Relaxed structures: SrGaN

Films of SrGaN were cut with (100) or (110) faces. Each has the bulk's composition, and bare surfaces. Indices refer to the conventional cell of the ordered crystal (P4/nmm). The in-plane lattice was held at the bulk's, and all atoms relaxed.

SrGaN (P4/nmm), relaxed in r2SCAN (VASP):
{"group": "P4/nmm", "origin": 2, "cell": {"a": 3.809, "c": 7.755}, "sites": [["Ga", "2c", 0.25, 0.25, 0.4194], ["N", "2c", 0.25, 0.25, 0.1814], ["Sr", "2c", 0.25, 0.25, 0.8432]]}

SrGaN (P4/nmm), relaxed in PBEsol (VASP):
{"group": "P4/nmm", "origin": 2, "cell": {"a": 3.769, "c": 7.7}, "sites": [["Ga", "2c", 0.25, 0.25, 0.4199], ["N", "2c", 0.25, 0.25, 0.1803], ["Sr", "2c", 0.25, 0.25, 0.8433]]}

The (100) surface of SrGaN (P4/nmm), 13.2 Å film, relaxed in r2SCAN (VASP):
21
Lattice="3.8095 0 0 0 7.7557 0 0 0 24.3082" pbc="T T F"
Sr 1.905 1.077 6.48
Ga 1.905 4.618 6.459
N 1.905 6.394 6.718
N 0 1.391 8.161
Ga 0 3.257 8.215
Sr 0 6.515 8.394
Sr 1.905 1.23 10.241
Ga 1.905 4.507 10.317
N 1.905 6.349 10.307
N 0 1.395 12.154
Ga 0 3.252 12.154
Sr 0 6.552 12.154
Ga 1.905 4.507 13.991
N 1.905 6.349 14.001
Sr 1.905 1.23 14.067
Sr 0 6.515 15.915
N 0 1.391 16.147
Ga 0 3.257 16.094
N 1.905 6.394 17.591
Sr 1.905 1.077 17.829
Ga 1.905 4.618 17.849

The (100) surface of SrGaN (P4/nmm), 13.2 Å film, relaxed in PBEsol (VASP):
21
Lattice="3.7689 0 0 0 7.7003 0 0 0 24.3082" pbc="T T F"
Sr 1.884 1.083 6.537
Ga 1.884 4.577 6.563
N 1.884 6.358 6.775
N 0 1.375 8.203
Ga 0 3.245 8.278
Sr 0 6.488 8.437
Sr 1.884 1.215 10.265
Ga 1.884 4.462 10.305
N 1.884 6.304 10.323
N 0 1.366 12.154
Ga 0 3.223 12.154
Sr 0 6.487 12.154
Sr 1.884 1.215 14.044
Ga 1.884 4.462 14.003
N 1.884 6.304 13.985
Sr 0 6.488 15.871
Ga 0 3.245 16.031
N 0 1.375 16.105
N 1.884 6.358 17.533
Ga 1.884 4.577 17.745
Sr 1.884 1.083 17.771

The (110) surface of SrGaN (P4/nmm), 10.7 Å film, relaxed in r2SCAN (VASP):
24
Lattice="7.7557 0 0 0 5.3874 0 0 0 20.9961" pbc="T T F"
Sr 1.2 1.347 6.453
Ga 4.555 1.347 6.508
Ga 3.201 4.041 6.508
Sr 6.556 4.041 6.453
N 6.385 1.347 6.551
N 1.371 4.041 6.551
N 1.402 1.347 9.12
N 6.354 4.041 9.12
Ga 3.25 1.347 9.159
Sr 6.546 1.347 9.17
Sr 1.21 4.041 9.17
Ga 4.506 4.041 9.159
Sr 1.21 1.347 11.826
Ga 4.506 1.347 11.837
Ga 3.25 4.041 11.837
Sr 6.546 4.041 11.826
N 6.354 1.347 11.876
N 1.402 4.041 11.876
N 1.371 1.347 14.445
N 6.385 4.041 14.445
Ga 3.201 1.347 14.488
Sr 6.556 1.347 14.543
Sr 1.2 4.041 14.543
Ga 4.555 4.041 14.488

The (110) surface of SrGaN (P4/nmm), 10.7 Å film, relaxed in PBEsol (VASP):
24
Lattice="7.7003 0 0 0 5.33 0 0 0 20.9961" pbc="T T F"
Sr 1.188 1.332 6.494
Sr 6.512 3.997 6.494
Ga 4.514 1.332 6.569
N 6.344 1.332 6.591
N 1.357 3.997 6.591
Ga 3.187 3.997 6.569
N 1.382 1.332 9.128
N 6.318 3.997 9.128
Ga 3.229 1.332 9.164
Sr 6.499 1.332 9.186
Sr 1.201 3.997 9.186
Ga 4.471 3.997 9.164
Sr 1.201 1.332 11.81
Ga 4.471 1.332 11.832
Ga 3.229 3.997 11.832
Sr 6.499 3.997 11.81
N 6.318 1.332 11.868
N 1.382 3.997 11.868
N 1.357 1.332 14.405
Ga 3.187 1.332 14.427
Ga 4.514 3.997 14.427
N 6.344 3.997 14.405
Sr 6.512 1.332 14.502
Sr 1.188 3.997 14.502
